Relaxed surfaces of Nb5Cr7O24 (Cmm2)

Miller indices refer to the conventional cell with roughly a = 6.5 Å, b = 19.6 Å, c = 6.0 Å. A slab's termination, or an adsorbate's site, needn't be the most stable one. Unless it was free, the lattice is the bulk crystal's, which may come from another functional.

A (010) slab (14 Cr, 10 Nb and 48 O atoms, net moment 38 μB), relaxed in r2SCAN:
72
Lattice="5.9828 0 0 0 6.5134 0 0 0 33.6664" pbc="T T F"
O 4.405 0 7.338
O 1.493 0 7.406
Nb 5.905 0 8.372
O 0 2.046 8.488
O 2.959 1.997 8.526
O 0 4.467 8.488
O 2.959 4.517 8.526
Cr 2.96 0 8.626
Cr 4.471 3.257 8.782
Nb 1.538 3.257 8.853
O 1.501 0 9.937
O 4.506 0 9.888
O 4.533 3.257 10.645
O 1.519 3.257 10.67
Cr 1.548 0 11.778
Cr 4.454 0 11.769
O 2.994 1.267 11.849
O 2.994 5.246 11.849
O 0.022 1.279 11.893
Cr 3.004 3.257 11.943
O 0.022 5.234 11.893
Nb 5.889 3.257 12.13
O 1.524 3.257 13.191
O 4.425 3.257 13.287
O 4.463 0 13.791
O 1.509 0 13.852
Nb 5.913 0 14.974
Cr 3.009 0 15.132
O 0.014 1.997 15.162
O 2.982 1.954 15.222
O 0.014 4.516 15.162
O 2.982 4.56 15.222
Nb 1.594 3.257 15.337
Cr 4.487 3.257 15.306
O 1.501 0 16.42
O 4.555 0 16.42
O 1.501 3.257 17.247
O 4.555 3.257 17.247
Nb 1.594 0 18.329
Cr 4.487 0 18.361
O 2.982 1.303 18.444
O 2.982 5.21 18.444
O 0.014 1.259 18.504
Cr 3.009 3.257 18.535
O 0.014 5.254 18.504
Nb 5.913 3.257 18.693
O 1.509 3.257 19.814
O 4.463 3.257 19.876
O 4.425 0 20.38
O 1.524 0 20.475
Nb 5.889 0 21.537
Cr 3.004 0 21.724
O 0.022 1.978 21.773
O 2.994 1.989 21.817
O 0.022 4.536 21.773
O 2.994 4.524 21.817
Cr 1.548 3.257 21.889
Cr 4.454 3.257 21.897
O 1.519 0 22.996
O 4.533 0 23.021
O 1.501 3.257 23.73
O 4.506 3.257 23.778
Nb 1.538 0 24.813
Cr 4.471 0 24.885
Cr 2.96 3.257 25.041
O 2.959 1.26 25.141
O 2.959 5.253 25.141
O 0 1.211 25.179
O 0 5.303 25.179
Nb 5.905 3.257 25.295
O 1.493 3.257 26.261
O 4.405 3.257 26.328
